Relaxed structures from a DFT study of CH2C(C)NC adsorbed on Co/Si-terminated CoSi(100)

They can include metastable forms and reference structures, such as a clean host or a free molecule. Learned potentials proposed many of the starting structures, and made any amorphous part.

A slab (C4Co48H2NSi48), relaxed in rev-vdW-DF2 with the first 48 atoms held:
103
Lattice="12.4992 0 0 -3.1248 9.3744 0 0 0 25" pbc="T T F"
Co 0 2.219 6
Co 6.25 2.219 6
Co 3.125 5.344 6
Co 9.374 5.344 6
Co 0 8.469 6
Co 6.25 8.469 6
Si 0.983 0 6.055
Si 7.232 0 6.055
Si 4.107 3.125 6.055
Si 10.357 3.125 6.055
Si 0.983 6.25 6.055
Si 7.232 6.25 6.055
Si 4.687 0.58 6.874
Si 10.937 0.58 6.874
Co 2.468 1.562 6.929
Co 8.718 1.562 6.929
Si 1.562 3.704 6.874
Si 7.812 3.704 6.874
Co -0.657 4.687 6.929
Co 5.593 4.687 6.929
Si -1.562 6.829 6.874
Si 4.687 6.829 6.874
Co 2.468 7.812 6.929
Co 8.718 7.812 6.929
Co 4.687 2.468 8.21
Co 10.937 2.468 8.21
Co 1.562 5.593 8.21
Co 7.812 5.593 8.21
Co -1.562 8.718 8.21
Co 4.687 8.718 8.21
Si 0.58 1.562 8.264
Si 6.829 1.562 8.264
Si 3.704 4.687 8.264
Si 9.954 4.687 8.264
Si 0.58 7.812 8.264
Si 6.829 7.812 8.264
Co 5.344 0 9.139
Co 11.594 0 9.139
Si 3.125 0.983 9.084
Si 9.374 0.983 9.084
Co 2.219 3.125 9.139
Co 8.469 3.125 9.139
Si 0 4.107 9.084
Si 6.25 4.107 9.084
Co -0.906 6.25 9.139
Co 5.344 6.25 9.139
Si 3.125 7.232 9.084
Si 9.374 7.232 9.084
Co 0.007 2.23 10.429
Co 6.252 2.204 10.432
Co 3.147 5.338 10.412
Co 9.379 5.347 10.425
Si 1.001 6.229 10.45
Co 0.036 8.462 10.418
Co 6.26 8.466 10.427
Si 0.992 0.025 10.471
Si 4.109 3.12 10.488
Si 10.354 3.131 10.504
Si 7.229 6.254 10.501
Si 4.109 9.372 10.501
Si 4.671 0.57 11.344
Si 10.951 0.576 11.318
Co 8.731 1.521 11.323
Co 2.473 1.565 11.313
Si 1.552 3.711 11.289
Si 7.813 3.674 11.305
Co -0.668 4.703 11.343
Co 5.606 4.652 11.311
Si -1.557 6.814 11.283
Si 4.704 6.824 11.301
Co 2.514 7.788 11.29
Co 8.719 7.826 11.332
Co -1.486 8.69 12.528
Co 4.725 2.499 12.626
Co 10.964 2.475 12.624
Co 1.604 5.615 12.582
Co 7.845 5.579 12.608
Si 0.639 7.691 12.647
Co 4.739 8.737 12.645
Si 0.602 1.605 12.833
Si 3.733 4.7 12.84
Si 6.816 1.504 12.861
Si 9.995 4.637 12.902
Si 6.876 7.81 12.899
Co 8.447 3.035 13.414
Co 2.132 3.209 13.436
Co 5.352 6.199 13.389
Si 9.413 7.098 13.392
Si 9.487 0.929 13.484
Si 0.032 4.115 13.514
Si 6.335 4.051 13.473
Si 3.231 7.175 13.479
Co 2.144 9.271 13.482
Si 3.135 1.254 13.596
Co -0.939 6.227 13.56
Co 8.611 9.271 13.563
C 0.047 8.861 14.071
C -2.831 9.038 14.97
C -0.668 8.111 15.106
H 0.72 6.52 15.512
C -0.335 6.804 15.522
N -1.833 8.723 15.626
H -0.941 6.369 16.319

A slab (C4Co48H2NSi48), relaxed in rev-vdW-DF2 with the first 48 atoms held:
103
Lattice="12.4992 0 0 -3.1248 9.3744 0 0 0 25" pbc="T T F"
Co 0 2.219 6
Co 6.25 2.219 6
Co 3.125 5.344 6
Co 9.374 5.344 6
Co 0 8.469 6
Co 6.25 8.469 6
Si 0.983 0 6.055
Si 7.232 0 6.055
Si 4.107 3.125 6.055
Si 10.357 3.125 6.055
Si 0.983 6.25 6.055
Si 7.232 6.25 6.055
Si 4.687 0.58 6.874
Si 10.937 0.58 6.874
Co 2.468 1.562 6.929
Co 8.718 1.562 6.929
Si 1.562 3.704 6.874
Si 7.812 3.704 6.874
Co -0.657 4.687 6.929
Co 5.593 4.687 6.929
Si -1.562 6.829 6.874
Si 4.687 6.829 6.874
Co 2.468 7.812 6.929
Co 8.718 7.812 6.929
Co 4.687 2.468 8.21
Co 10.937 2.468 8.21
Co 1.562 5.593 8.21
Co 7.812 5.593 8.21
Co -1.562 8.718 8.21
Co 4.687 8.718 8.21
Si 0.58 1.562 8.264
Si 6.829 1.562 8.264
Si 3.704 4.687 8.264
Si 9.954 4.687 8.264
Si 0.58 7.812 8.264
Si 6.829 7.812 8.264
Co 5.344 0 9.139
Co 11.594 0 9.139
Si 3.125 0.983 9.084
Si 9.374 0.983 9.084
Co 2.219 3.125 9.139
Co 8.469 3.125 9.139
Si 0 4.107 9.084
Si 6.25 4.107 9.084
Co -0.906 6.25 9.139
Co 5.344 6.25 9.139
Si 3.125 7.232 9.084
Si 9.374 7.232 9.084
Co 0.011 2.228 10.431
Co 6.269 2.212 10.425
Co 3.125 5.34 10.444
Co 9.384 5.335 10.424
Co 0 8.458 10.41
Co 6.259 8.465 10.423
Si 0.978 0.007 10.473
Si 7.236 0.009 10.494
Si 4.114 3.116 10.493
Si 10.359 3.133 10.503
Si 0.984 6.23 10.497
Si 7.234 6.245 10.49
Si 4.711 0.568 11.303
Si 10.935 0.573 11.302
Co 2.482 1.547 11.289
Co 8.736 1.541 11.319
Si 1.564 3.712 11.317
Si 7.822 3.688 11.309
Co 5.622 4.646 11.306
Si -1.577 6.819 11.31
Si 4.712 6.818 11.285
Co 2.486 7.789 11.325
Co 8.725 7.794 11.288
Co -0.64 4.687 11.382
Co 4.743 2.438 12.614
Co 10.965 2.476 12.63
Co 7.863 5.623 12.613
Co 4.726 8.733 12.608
Co -1.536 8.761 12.6
Co 1.619 5.622 12.732
Si 0.554 7.861 12.654
Si 0.627 1.516 12.838
Si 3.788 4.638 12.829
Si 9.976 4.69 12.831
Si 6.854 1.504 12.907
Si 6.858 7.811 12.855
Co 2.249 3.07 13.396
Co 8.454 3.077 13.417
Co 5.364 6.185 13.384
Si 3.282 7.131 13.44
Si 9.421 7.23 13.443
Co 8.451 9.33 13.419
Si 9.45 0.941 13.484
Si 3.176 0.961 13.458
Si 0.068 3.852 13.498
Si 6.356 4.053 13.472
Co -0.919 6.312 13.553
Co 2.165 9.181 13.567
C 0.632 5.363 14.362
C 1.641 8.272 15.011
C 0.201 6.341 15.316
C -1.172 6.327 15.663
N 1.01 7.446 15.653
H -1.667 5.372 15.848
H -1.578 7.196 16.185

A slab (C4Co48H2NSi48), relaxed in rev-vdW-DF2 with the first 48 atoms held:
103
Lattice="12.4992 0 0 -3.1248 9.3744 0 0 0 25" pbc="T T F"
Co 0 2.219 6
Co 6.25 2.219 6
Co 3.125 5.344 6
Co 9.374 5.344 6
Co 0 8.469 6
Co 6.25 8.469 6
Si 0.983 0 6.055
Si 7.232 0 6.055
Si 4.107 3.125 6.055
Si 10.357 3.125 6.055
Si 0.983 6.25 6.055
Si 7.232 6.25 6.055
Si 4.687 0.58 6.874
Si 10.937 0.58 6.874
Co 2.468 1.562 6.929
Co 8.718 1.562 6.929
Si 1.562 3.704 6.874
Si 7.812 3.704 6.874
Co -0.657 4.687 6.929
Co 5.593 4.687 6.929
Si -1.562 6.829 6.874
Si 4.687 6.829 6.874
Co 2.468 7.812 6.929
Co 8.718 7.812 6.929
Co 4.687 2.468 8.21
Co 10.937 2.468 8.21
Co 1.562 5.593 8.21
Co 7.812 5.593 8.21
Co -1.562 8.718 8.21
Co 4.687 8.718 8.21
Si 0.58 1.562 8.264
Si 6.829 1.562 8.264
Si 3.704 4.687 8.264
Si 9.954 4.687 8.264
Si 0.58 7.812 8.264
Si 6.829 7.812 8.264
Co 5.344 0 9.139
Co 11.594 0 9.139
Si 3.125 0.983 9.084
Si 9.374 0.983 9.084
Co 2.219 3.125 9.139
Co 8.469 3.125 9.139
Si 0 4.107 9.084
Si 6.25 4.107 9.084
Co -0.906 6.25 9.139
Co 5.344 6.25 9.139
Si 3.125 7.232 9.084
Si 9.374 7.232 9.084
Co 0.017 2.221 10.416
Co 6.252 2.212 10.418
Co 3.136 5.342 10.428
Co 0.007 8.462 10.424
Co 6.261 8.467 10.433
Si 0.989 0.009 10.472
Si 4.11 3.13 10.491
Si 10.363 3.121 10.464
Co 9.392 5.34 10.452
Si 0.98 6.25 10.489
Si 7.243 6.25 10.52
Si 4.106 9.365 10.491
Si 4.684 0.568 11.299
Si 10.932 0.582 11.278
Co 2.488 1.55 11.298
Co 8.709 1.551 11.32
Si 1.57 3.704 11.298
Si 7.82 3.692 11.301
Co -0.645 4.667 11.311
Co 5.624 4.668 11.302
Si -1.572 6.828 11.335
Si 4.696 6.817 11.306
Co 2.481 7.783 11.306
Co 8.727 7.804 11.322
Co 4.731 2.494 12.616
Co 10.98 2.493 12.584
Co 1.594 5.614 12.61
Co 4.725 8.722 12.617
Co -1.493 8.797 12.591
Co 7.894 5.547 12.678
Si 6.816 1.495 12.811
Si 0.619 1.596 12.832
Si 9.989 4.558 12.8
Si 3.733 4.69 12.843
Si 0.594 7.782 12.822
Si 6.876 7.803 12.9
Co 11.544 0.088 13.413
Co 2.227 3.089 13.4
Si 6.293 4.061 13.447
Co -0.893 6.186 13.446
Co 5.341 6.198 13.42
Co 2.186 9.304 13.408
Si 9.445 0.902 13.457
Si 3.218 0.959 13.471
Co 8.445 2.931 13.494
Si 0.109 4.057 13.48
Si 3.216 7.184 13.465
Si 9.44 7.54 13.524
C 9.663 5.867 14.166
C 8.696 3.495 15.127
C 9.564 5.572 15.619
N 9.07 4.296 15.959
H -2.188 7.427 16.346
C 9.932 6.436 16.592
H 9.863 6.146 17.639

A slab (C4Co48H2NSi48), relaxed in rev-vdW-DF2 with the first 48 atoms held:
103
Lattice="12.4992 0 0 -3.1248 9.3744 0 0 0 25" pbc="T T F"
Co 0 2.219 6
Co 6.25 2.219 6
Co 3.125 5.344 6
Co 9.374 5.344 6
Co 0 8.469 6
Co 6.25 8.469 6
Si 0.983 0 6.055
Si 7.232 0 6.055
Si 4.107 3.125 6.055
Si 10.357 3.125 6.055
Si 0.983 6.25 6.055
Si 7.232 6.25 6.055
Si 4.687 0.58 6.874
Si 10.937 0.58 6.874
Co 2.468 1.562 6.929
Co 8.718 1.562 6.929
Si 1.562 3.704 6.874
Si 7.812 3.704 6.874
Co -0.657 4.687 6.929
Co 5.593 4.687 6.929
Si -1.562 6.829 6.874
Si 4.687 6.829 6.874
Co 2.468 7.812 6.929
Co 8.718 7.812 6.929
Co 4.687 2.468 8.21
Co 10.937 2.468 8.21
Co 1.562 5.593 8.21
Co 7.812 5.593 8.21
Co -1.562 8.718 8.21
Co 4.687 8.718 8.21
Si 0.58 1.562 8.264
Si 6.829 1.562 8.264
Si 3.704 4.687 8.264
Si 9.954 4.687 8.264
Si 0.58 7.812 8.264
Si 6.829 7.812 8.264
Co 5.344 0 9.139
Co 11.594 0 9.139
Si 3.125 0.983 9.084
Si 9.374 0.983 9.084
Co 2.219 3.125 9.139
Co 8.469 3.125 9.139
Si 0 4.107 9.084
Si 6.25 4.107 9.084
Co -0.906 6.25 9.139
Co 5.344 6.25 9.139
Si 3.125 7.232 9.084
Si 9.374 7.232 9.084
Co 0.011 2.224 10.423
Co 6.258 2.201 10.43
Co 3.157 5.34 10.418
Co 9.384 5.335 10.422
Co 0.008 8.491 10.43
Co 6.26 8.457 10.427
Si 0.981 0.019 10.499
Si 4.113 3.121 10.493
Si 10.35 3.12 10.497
Si 7.238 6.238 10.501
Si 0.995 6.275 10.453
Si 4.106 9.365 10.501
Si 4.695 0.575 11.328
Si 10.942 0.552 11.3
Co 8.729 1.519 11.32
Si 1.571 3.715 11.284
Si 7.824 3.68 11.303
Co 5.633 4.647 11.301
Co -0.671 4.698 11.312
Si -1.563 6.806 11.329
Si 4.71 6.816 11.291
Co 2.502 7.806 11.304
Co 8.741 7.776 11.313
Co 2.449 1.603 11.373
Co 1.61 5.631 12.518
Co 10.963 2.447 12.608
Co 4.701 2.47 12.623
Co 7.885 5.596 12.633
Co -1.541 8.722 12.618
Co 4.714 8.718 12.635
Si 0.541 7.866 12.711
Si 3.761 4.661 12.819
Si 6.859 7.79 12.849
Si 0.623 1.523 12.907
Si 6.819 1.498 12.851
Si 10.001 4.66 12.911
Co 8.448 3.042 13.399
Si 0.003 3.989 13.371
Co 5.37 6.168 13.394
Co 8.465 9.304 13.411
Si 9.46 0.906 13.475
Si 6.343 4.038 13.464
Si 3.322 7.131 13.532
Si 9.466 7.185 13.478
Co 2.128 9.297 13.502
Si 3.148 0.993 13.551
Co 2.189 3.164 13.572
Co -0.809 6.109 13.582
C 1.57 7.086 14.153
C 1.904 4.205 14.989
C 0.851 6.327 15.174
C -0.45 6.64 15.613
H -0.751 7.689 15.624
N 1.526 5.168 15.656
H -0.895 5.997 16.374

A slab (C4Co48H2NSi48), relaxed in rev-vdW-DF2 with the first 48 atoms held:
103
Lattice="12.4992 0 0 -3.1248 9.3744 0 0 0 25" pbc="T T F"
Co 0 2.219 6
Co 6.25 2.219 6
Co 3.125 5.344 6
Co 9.374 5.344 6
Co 0 8.469 6
Co 6.25 8.469 6
Si 0.983 0 6.055
Si 7.232 0 6.055
Si 4.107 3.125 6.055
Si 10.357 3.125 6.055
Si 0.983 6.25 6.055
Si 7.232 6.25 6.055
Si 4.687 0.58 6.874
Si 10.937 0.58 6.874
Co 2.468 1.562 6.929
Co 8.718 1.562 6.929
Si 1.562 3.704 6.874
Si 7.812 3.704 6.874
Co -0.657 4.687 6.929
Co 5.593 4.687 6.929
Si -1.562 6.829 6.874
Si 4.687 6.829 6.874
Co 2.468 7.812 6.929
Co 8.718 7.812 6.929
Co 4.687 2.468 8.21
Co 10.937 2.468 8.21
Co 1.562 5.593 8.21
Co 7.812 5.593 8.21
Co -1.562 8.718 8.21
Co 4.687 8.718 8.21
Si 0.58 1.562 8.264
Si 6.829 1.562 8.264
Si 3.704 4.687 8.264
Si 9.954 4.687 8.264
Si 0.58 7.812 8.264
Si 6.829 7.812 8.264
Co 5.344 0 9.139
Co 11.594 0 9.139
Si 3.125 0.983 9.084
Si 9.374 0.983 9.084
Co 2.219 3.125 9.139
Co 8.469 3.125 9.139
Si 0 4.107 9.084
Si 6.25 4.107 9.084
Co -0.906 6.25 9.139
Co 5.344 6.25 9.139
Si 3.125 7.232 9.084
Si 9.374 7.232 9.084
Co -0.002 2.21 10.419
Co 6.274 2.229 10.414
Si 4.12 3.113 10.443
Co 3.127 5.332 10.435
Co 9.384 5.342 10.431
Co 0.008 8.467 10.435
Co 6.26 8.456 10.422
Si 7.244 0.006 10.467
Si 10.362 3.129 10.498
Si 0.986 6.25 10.526
Si 7.23 6.257 10.495
Si -2.15 9.366 10.499
Si 4.679 0.582 11.272
Si 10.934 0.556 11.307
Co 8.745 1.542 11.295
Co 2.449 1.559 11.325
Si 1.548 3.688 11.305
Si 7.838 3.703 11.295
Co -0.622 4.665 11.316
Co 5.619 4.684 11.321
Si -1.559 6.814 11.312
Si 4.685 6.824 11.345
Co 2.474 7.808 11.315
Co 8.721 7.778 11.32
Co 4.735 2.491 12.554
Co 10.988 2.486 12.622
Si 3.706 4.552 12.628
Co 7.836 5.606 12.624
Co -1.532 8.726 12.622
Co 4.76 8.776 12.584
Co 1.648 5.538 12.709
Si 6.878 1.589 12.817
Si 0.579 1.509 12.857
Si 9.988 4.686 12.86
Si 6.819 7.729 12.914
Si 0.618 7.812 12.899
Co 5.275 0.126 13.417
Si 3.179 0.912 13.449
Co 8.492 3.071 13.393
Co -0.912 6.2 13.426
Co 8.431 9.297 13.412
Si 9.472 0.936 13.466
Co 2.241 2.971 13.53
Si 6.38 3.999 13.467
Si 0.054 4.057 13.481
Si 9.459 7.182 13.474
Si 3.152 7.607 13.519
Co 5.319 6.021 13.592
C 3.302 5.901 14.041
C 2.907 3.46 15.069
C 3.96 5.465 15.259
N 3.635 4.188 15.743
C 5.057 6.235 15.71
H 4.976 7.324 15.729
H 5.724 5.79 16.451
